Relaxed structures: amorphous Mg60Al32Si8 oxide

A learned potential made each cell by melting and quenching, and set its density. DFT then relaxed only the atoms.

A cell of the glass (Al12Mg22O46Si3), relaxed in r2SCAN:
83
Lattice="9.9061 0 0 0 9.9061 0 0 0 9.9061" pbc="T T T"
O 3.214 7.455 0.188
Mg 8.914 0.639 0.319
O 0.256 6.524 0.43
O 3.123 4.718 0.703
Mg 4.299 0.935 0.823
Al 8.009 3.215 0.829
O 6.306 3.967 0.814
O 0.708 9.454 0.751
O 7.618 6.688 1.008
O 5.525 8.4 1.34
O 1.465 1.913 1.725
Al 3.83 7.978 1.675
Al 9.119 5.996 1.772
O 8.267 1.73 1.889
Si 1.444 0.297 1.977
O 3.075 9.606 2.006
O 8.612 4.341 2.117
O 5.395 1.227 2.417
Al 2.927 5.043 2.439
Mg 6.998 7.555 2.617
Mg 0.291 3.358 2.759
Mg 5.919 4.169 2.849
O 1.251 5.142 2.876
O 3.598 6.73 2.897
Al 6.995 1.443 3.083
O 3.987 3.962 3.3
O 8.893 6.915 3.283
O 0.762 9.884 3.371
O 6.18 5.996 3.557
Mg 4.346 0.183 3.668
O 6.837 2.876 4.115
Mg 0.801 6.697 4.053
O 5.37 8.48 4.137
O 7.539 0.247 4.274
Al 4.789 6.785 4.284
O 0.086 3.074 4.702
Mg 7.858 5.784 4.672
Mg 3.427 2.797 4.81
O 3.02 0.861 4.857
Al 1.593 9.715 4.895
O 1.824 7.987 5.1
Mg 8.924 1.458 5.176
Al 6.6 9.078 5.343
O 9.868 5.649 5.558
O 2.291 4.147 5.75
Si 0.665 4.152 5.791
O 7.452 7.612 5.844
Al 6.536 3.162 5.862
O 0.361 0.359 6.009
O 4.37 6.507 5.97
O 6.81 4.848 6.073
O 4.821 2.875 6.284
O 5.777 0.032 6.606
O 7.843 2.169 6.733
Mg 3.987 4.658 6.705
Mg 2.75 7.506 6.728
Mg 9.093 7.085 6.789
Mg 6.265 6.462 7.029
O 0.21 3.761 7.307
Mg 4.044 0.67 7.561
Al 0.789 9.823 7.62
O 2.486 9.32 7.679
Mg 6.822 0.862 8.038
O 2.052 6.161 8.11
O 9.897 8.324 8.094
Al 9.01 2.646 8.158
O 8.238 6.026 8.257
O 4.711 5.096 8.522
O 0.234 1.269 8.609
Mg 0.183 5.231 8.784
O 5.886 7.4 8.765
O 5.206 0.108 9.204
O 3.462 2.069 9.331
O 7.668 2.123 9.272
Al 3.312 5.899 9.304
Mg 8.626 7.552 9.464
Mg 1.415 7.904 9.498
Mg 6.633 5.66 9.585
O 7.579 9.239 9.594
Mg 1.545 2.46 9.72
O 9.621 3.539 9.745
Si 6.03 8.693 9.685
Mg 4.587 3.595 9.788

A cell of the glass (Al12Mg22O46Si3), relaxed in r2SCAN:
83
Lattice="9.9061 0 0 0 9.9061 0 0 0 9.9061" pbc="T T T"
O 3.24 4.255 0.193
O 1.084 6.187 0.193
O 4.504 9.442 0.386
O 8.58 8.112 0.55
O 7.226 3.243 0.613
O 0.085 3.528 0.675
O 2.236 1.554 1.023
Mg 2.805 5.918 1.041
O 6.479 6.002 1.055
O 6.951 0.792 1.349
O 2.027 8.714 1.284
O 9.658 0.74 1.364
Al 0.431 5.069 1.431
Al 8.264 9.575 1.468
Al 3.775 8.557 1.734
Mg 8.777 2.557 1.8
Mg 3.012 3.166 1.833
Al 1.397 0.324 1.953
O 4.136 6.845 1.962
Mg 7.89 6.99 2.206
Mg 6.296 2.56 2.289
O 1.908 4.816 2.415
Al 5.398 5.696 2.442
O 4.902 3.981 2.509
O 9.141 5.621 2.496
O 8.011 8.897 3.08
O 4.291 9.304 3.153
O 7.96 2.993 3.475
Mg 6.162 9.738 3.483
O 1.084 0.381 3.637
O 6.593 6.21 3.65
O 5.824 1.675 3.934
O 2.63 2.708 3.883
Al 2.064 4.425 4.122
Mg 8.615 4.825 4.19
Mg 4.559 3.184 4.447
Mg 9.236 9.797 4.397
Al 1.915 1.373 4.815
O 0.563 4.532 4.938
O 3.555 4.909 4.851
Mg 3.994 8.806 4.962
Al 7.161 2.323 5.054
Al 6.632 6.947 5.243
O 5.987 8.586 5.257
O 7.961 0.82 5.634
O 8.402 6.796 5.645
O 3.136 0.52 5.7
O 0.633 1.86 5.914
O 0.228 8.917 5.893
O 8.135 3.681 5.956
O 3.101 7.445 5.975
O 5.65 2.813 6.123
Al 0 3.467 6.213
Al 3.899 5.942 6.213
O 5.668 5.925 6.262
Si 9.326 7.717 6.646
Mg 6.887 9.513 6.698
Mg 4.426 1.4 6.939
Mg 2.053 8.832 6.927
Mg 6.568 4.378 7.02
Mg 9.522 0.644 7.196
O 3.244 5.049 7.647
O 8.272 8.512 7.611
O 0.559 7.154 7.656
O 0.483 3.941 7.789
O 3.646 9.318 7.965
O 5.893 0.466 8.172
Mg 1.383 5.517 8.225
O 3.416 2.325 8.316
O 1.062 0.024 8.607
O 8.705 1.804 8.593
O 7.698 5.26 8.615
O 5.76 7.724 8.59
Si 3.795 3.858 8.653
O 5.421 4.006 8.698
Si 4.999 9.072 8.787
Mg 8.895 3.751 8.933
Mg 7.527 7.222 9.018
Mg 2.886 0.602 9.339
Mg 6.973 1.561 9.422
Mg 0.531 1.746 9.621
Mg 0.591 8.143 9.662
Al 6.565 4.703 9.844

A cell of the glass (Al12Mg22O46Si3), relaxed in r2SCAN:
83
Lattice="9.9061 0 0 0 9.9061 0 0 0 9.9061" pbc="T T T"
O 4.318 8.683 0.049
O 2.059 0.85 0.094
O 0.862 4.84 0.319
O 3.051 6.199 0.296
O 4.081 3.175 0.482
O 7.871 4.37 0.493
O 5.692 6.238 0.521
Al 1.386 6.581 0.958
Mg 4.368 5.051 1.283
Mg 6.538 0.958 1.699
Mg 8.994 8.953 1.703
Al 4.008 9.162 1.696
Al 1.515 0.736 1.792
Si 3.823 2.481 1.933
O 0.069 7.275 1.997
O 9.741 0.8 2.099
O 4.546 1.004 2.063
Mg 6.394 7.169 2.076
Mg 1.122 4.001 2.209
Al 7.784 4.096 2.226
O 2.231 2.332 2.275
O 7.134 9.104 2.352
O 2.416 9.248 2.451
O 7.033 2.527 2.68
O 2.029 5.689 2.822
O 4.76 8.02 2.794
O 4.345 3.687 2.943
O 9.334 3.741 3.016
O 6.993 5.473 3.006
Mg 8.784 1.654 3.638
Mg 0.56 6.722 3.802
Mg 3.257 7.995 4.036
Mg 5.989 9.137 4.071
Mg 5.867 3.086 4.209
Mg 3.09 4.712 4.297
Mg 7.409 6.105 4.788
O 9.333 0.271 4.946
O 1.495 3.707 5.036
Mg 9.5 3.954 4.972
O 5.713 1.291 5.211
O 7.009 7.946 5.181
O 7.908 2.859 5.285
O 9.32 5.909 5.272
O 4.439 8.882 5.333
O 3.551 6.327 5.354
O 1.629 7.906 5.357
O 2.658 1.128 5.683
O 4.08 3.568 5.721
Mg 1.116 9.843 5.706
Al 4.285 0.539 6.045
O 6.162 5.431 6.018
Al 2.514 2.823 6.112
Mg 8.237 9.095 6.093
Mg 5.404 7.296 6.278
Al 6.941 1.925 6.405
Si 2.52 6.965 6.437
Al 5.146 4.375 6.88
Al 9.68 6.23 6.976
O 1.512 5.901 7.183
O 7.448 0.512 7.306
O 9.377 7.939 7.357
O 6.086 3.016 7.537
O 3.326 7.716 7.622
O 0.943 0.087 7.837
O 4.362 0.574 7.811
O 2.172 2.937 7.862
O 8.785 5.287 8.126
O 4.378 5.215 8.21
O 5.989 7.483 8.183
Si 0.109 8.738 8.647
Mg 5.919 9.41 8.628
Al 1.238 1.714 8.714
Mg 2.484 4.802 8.762
Mg 2.894 9.324 8.751
Mg 5.007 2.142 8.938
Mg 8.159 1.169 9.025
O 9.602 2.498 9.027
Mg 6.963 5.783 8.977
Al 4.48 6.928 9.164
Al 9.297 4.208 9.43
O 1.181 7.88 9.481
O 8.876 9.328 9.605
O 6.407 1.064 9.754

A cell of the glass (Al12Mg22O46Si3), relaxed in r2SCAN:
83
Lattice="9.9061 0 0 0 9.9061 0 0 0 9.9061" pbc="T T T"
Mg 4.583 6.163 0.15
Mg 5.13 2.596 0.249
O 3.066 7.906 0.166
Al 7.297 7.685 0.324
Mg 4.349 9.472 0.294
O 0.428 6.026 0.637
Al 9.026 1.951 0.78
O 0.695 1.218 1.138
O 8.717 3.659 1.068
O 6.011 8.705 1.131
O 7.308 6.317 1.506
O 8.596 8.56 1.456
Mg 6.975 4.391 1.602
O 2.598 3.607 1.663
O 7.882 1.234 1.935
O 3.571 0.24 1.978
O 5.426 2.997 2.045
O 4.225 6.378 2.083
Mg 2.263 1.751 2.205
Mg 9.389 6.843 2.228
Mg 3.04 8.112 2.178
Al 7.254 9.521 2.182
Mg 0.12 9.627 2.332
Mg 5.873 7.206 2.837
O 1.157 8.042 2.761
Mg 3.314 4.888 2.973
Si 5.716 2.999 3.595
O 7.082 3.875 3.726
O 6.904 8.736 3.68
Mg 4.058 0.369 3.876
Mg 8.571 2.345 4.044
O 9.02 5.914 4.007
O 1.779 5.561 4.065
O 9.37 0.437 4.196
O 5.823 1.474 4.246
O 0.31 3.41 4.211
O 3.761 8.371 4.234
O 2.271 1.247 4.322
O 4.481 3.724 4.391
Si 0.332 4.994 4.559
Mg 1.801 7.523 4.551
O 5.46 6.437 4.664
Mg 7.167 5.542 5.14
Mg 8.192 8.863 5.127
Al 0.871 0.524 5.28
Mg 1.886 2.897 5.416
Si 4.453 7.437 5.435
O 0.992 8.784 5.824
Al 6.521 1.405 5.934
O 7.849 2.498 5.942
O 3.075 6.879 6.144
Al 4.658 3.769 6.202
O 0.309 5.043 6.231
O 7.81 7.165 6.293
O 0.77 1.737 6.61
O 3.012 3.876 6.618
O 5.111 8.277 6.644
O 7.147 9.836 6.631
O 5.012 2.034 6.687
O 6.03 4.703 6.774
Mg 9.213 3.007 7.247
Mg 2.155 5.461 7.197
Mg 9.332 6.53 7.321
Mg 2.274 8.434 7.284
Al 6.705 8.049 7.391
Al 4.103 1.35 8.048
O 2.791 0.22 8.078
O 1.139 7.036 8.099
O 8.431 5.021 8.431
Al 6.629 5.121 8.375
Mg 7.432 0.487 8.556
Mg 1.182 1.449 8.614
O 7.825 8.516 8.749
O 6.127 6.796 8.808
O 8.875 1.693 8.927
O 0.864 3.595 9.043
O 5.473 0.882 9.12
O 3.408 2.514 9.184
O 2.916 5.393 9.25
O 5.871 4.336 9.727
Al 1.802 6.754 9.686
Al 2.443 3.806 9.848
Al 9.533 4.639 9.801

A cell of the glass (Al12Mg22O46Si3), relaxed in r2SCAN:
83
Lattice="9.9061 0 0 0 9.9061 0 0 0 9.9061" pbc="T T T"
O 3.015 1.178 0.144
Si 5.337 6.819 0.18
Mg 8.89 1.787 0.792
Mg 7.99 6.945 0.815
Mg 6.007 9.379 0.82
O 4.56 8.001 0.978
Al 4.205 2.268 1.147
Al 1.63 3.974 1.069
Al 1.211 7.129 1.107
O 6.179 5.795 1.178
Mg 1.646 0.42 1.414
Mg 7.115 3.906 1.544
O 0.116 3.272 1.742
O 1.696 5.562 1.709
O 9.57 7.083 1.997
O 1.967 8.464 2.002
O 7.476 8.735 1.964
O 4.993 0.78 2.051
O 2.836 3.136 2.087
O 5.478 3.089 2.227
O 7.656 1.882 2.449
Mg 9.718 5.26 2.822
Mg 3.913 8.586 2.836
Si 6.085 1.72 3.058
O 0.625 0.616 3.231
O 7.829 4.765 3.249
Mg 0.233 8.545 3.207
Mg 5.938 5.67 3.262
Mg 9.366 2.193 3.38
Si 6.944 8.661 3.499
O 5.677 7.659 3.559
Al 2.732 4.007 3.675
O 6.485 0.253 3.968
O 4.073 5.072 3.953
O 1.322 5.05 4.458
O 8.152 8.24 4.572
O 3.387 9.357 4.644
O 5.763 2.428 4.654
Mg 1.887 0.707 4.84
O 2.729 2.595 4.799
O 0.716 7.956 5.069
O 9.117 2.778 5.185
Mg 7.39 3.905 5.267
O 6.225 5.552 5.399
Al 1.672 6.552 5.463
Al 4.518 5.5 5.599
Al 4.255 2.621 5.708
Mg 6.162 0.652 5.872
Al 9.292 8.972 5.93
Mg 7.554 6.78 5.975
O 3.418 6.872 5.96
Al 3.967 8.653 6.138
Mg 0.39 4.177 6.155
O 7.998 0.273 6.521
O 0.551 0.393 6.479
O 5.689 8.631 6.523
O 4.138 4.137 6.64
Al 8.97 1.768 6.663
O 8.701 5.296 6.711
O 4.472 1.297 6.797
O 1.272 5.968 7.095
O 7.254 2.69 7.216
O 8.858 7.911 7.339
O 0.053 2.86 7.685
O 2.995 8.914 7.683
Mg 7.041 8.916 7.933
Al 9.677 6.434 8.027
Mg 2.745 6.975 8.184
Mg 1.021 9.281 8.328
Mg 8.446 4.066 8.351
Mg 4.135 0.473 8.532
Mg 3.896 4.219 8.598
Al 6.439 2.228 8.752
Mg 1.418 2.145 8.878
O 6.186 0.481 9.026
O 4.319 6.099 9.025
O 1.076 7.469 9.244
O 2.139 3.848 9.34
O 4.941 2.85 9.45
O 8.877 5.695 9.395
O 6.591 7.665 9.394
O 0.349 0.685 9.757
O 7.67 2.955 9.792

A cell of the glass (Al10Mg22O43Si3), relaxed in r2SCAN:
78
Lattice="9.7079 0 0 0 9.7079 0 0 0 9.7079" pbc="T T T"
O 5.132 2.681 0.151
Mg 2.823 6.124 0.189
O 3.943 7.868 0.259
O 7.128 7.961 0.294
O 2.279 0.538 0.35
O 5.594 5.553 0.423
Al 0.763 1.455 0.559
Al 5.51 7.269 0.842
Mg 9.166 8.273 0.888
Si 6.219 1.751 0.954
O 1.118 7.262 1.209
O 0.564 2.901 1.473
Mg 2.582 8.686 1.502
O 5.699 0.388 1.619
O 8.251 5.244 1.739
O 9.644 0.322 1.827
Mg 4.917 3.891 1.889
O 6.719 2.856 2.013
O 3.248 5.384 2.122
Mg 8.559 3.399 2.214
O 3.457 2.542 2.407
Mg 2.009 3.817 2.373
Mg 0.183 6.039 2.469
O 5.438 7.191 2.704
Mg 5.257 9.128 3.218
O 3.226 9.287 3.346
Si 9.647 0.917 3.356
Mg 7.106 5.807 3.378
Al 4.194 6.055 3.431
O 8.565 7.178 3.401
Al 3.072 1.352 3.605
O 8.619 2.117 3.746
O 0.75 4.613 3.7
O 5.336 4.713 3.81
O 1.324 1.489 3.953
O 9.077 9.476 4.383
Si 8.993 7.882 4.773
O 3.318 6.578 4.857
O 6.04 9.501 4.969
Mg 7.539 1.103 5.143
Mg 0.204 3.057 5.087
O 3.766 1.63 5.163
Mg 1.621 5.56 5.185
O 0.723 7.357 5.325
Mg 2.593 8.535 5.329
Al 5.814 3.998 5.449
O 7.39 4.901 5.365
O 6.198 2.315 6.016
O 7.917 7.704 5.965
Al 4.928 0.863 6.328
O 1.484 3.918 6.283
Al 6.147 8.298 6.365
O 8.896 1.646 6.49
Mg 3.157 2.925 6.577
O 4.513 4.404 6.607
O 4.239 8.672 6.556
Mg 4.001 6.406 6.788
Al 7.528 5.723 6.954
O 1.519 9.32 7.017
O 5.981 6.693 7.108
Mg 0.546 7.533 7.531
O 6.449 9.664 7.48
Al 0.271 0.731 7.559
O 3.886 1.436 7.736
Mg 7.449 2.433 7.691
O 2.231 6.48 7.847
O 9.011 5.981 7.994
O 7.037 4.302 8.074
Mg 1.251 4.617 8.086
Mg 3.183 9.293 8.263
O 0.645 2.049 8.635
Mg 5.062 4.286 8.622
O 9.135 9.15 8.654
Al 7.368 9.375 8.918
O 2.902 4.156 9.166
O 7.372 1.355 9.524
Mg 3.299 2.201 9.516
Mg 7.584 5.444 9.637
